Relaxed crystal structures

IrGe (P63mc), relaxed in r2SCAN:
{"group": "P6_3mc", "cell": {"a": 7.246, "c": 5.556}, "sites": [["Ir", "2a", 0, 0, 0], ["Ir", "6c", 0.4795, 0.5205, 0.0011], ["Ge", "2b", "1/3", "2/3", 0.6786], ["Ge", "6c", 0.1697, 0.8303, 0.2868]]}

IrGe (Cmc21), relaxed in r2SCAN:
{"group": "Cmc2_1", "cell": {"a": 3.691, "b": 18.98, "c": 5.51}, "sites": [["Ir", "4a", 0, 0.0087, -0.0026], ["Ir", "4a", 0, 0.3294, 0.0015], ["Ir", "4a", 0, 0.6618, 0], ["Ge", "4a", 0, 0.1111, 0.2749], ["Ge", "4a", 0, 0.4455, 0.2195], ["Ge", "4a", 0, 0.7788, 0.2551]]}

IrGe (C2/m), no spin, relaxed in r2SCAN:
{"group": "C2/m", "cell": {"a": 18.991, "b": 3.691, "c": 5.509, "beta": 89.99}, "sites": [["Ir", "2a", 0, 0, 0], ["Ir", "2c", 0, 0, 0.5], ["Ir", "4i", 0.3403, 0, -0.0021], ["Ir", "4i", 0.3255, 0, 0.499], ["Ge", "4i", 0.1125, 0, 0.2707], ["Ge", "4i", 0.4448, 0, 0.2617], ["Ge", "4i", 0.7781, 0, 0.219]]}

IrGe (P213), relaxed in r2SCAN:
{"group": "P2_13", "cell": {"a": 5.042}, "sites": [["Ir", "4a", 0.0947, 0.0947, 0.0947], ["Ge", "4a", 0.8243, 0.8243, 0.8243]]}

OsGe (P213), no spin, relaxed in r2SCAN:
{"group": "P2_13", "cell": {"a": 4.904}, "sites": [["Os", "4a", 0.121, 0.121, 0.121], ["Ge", "4a", 0.8343, 0.8343, 0.8343]]}

IrGe (C2/m), relaxed in r2SCAN:
{"group": "C2/m", "cell": {"a": 12.445, "b": 3.805, "c": 5.458, "beta": 97.31}, "sites": [["Ir", "2a", 0, 0, 0], ["Ir", "2c", 0, 0, 0.5], ["Ir", "4i", 0.1995, 0, 0.3106], ["Ge", "4i", 0.1812, 0, 0.8083], ["Ge", "4i", 0.4291, 0, 0.7269]]}
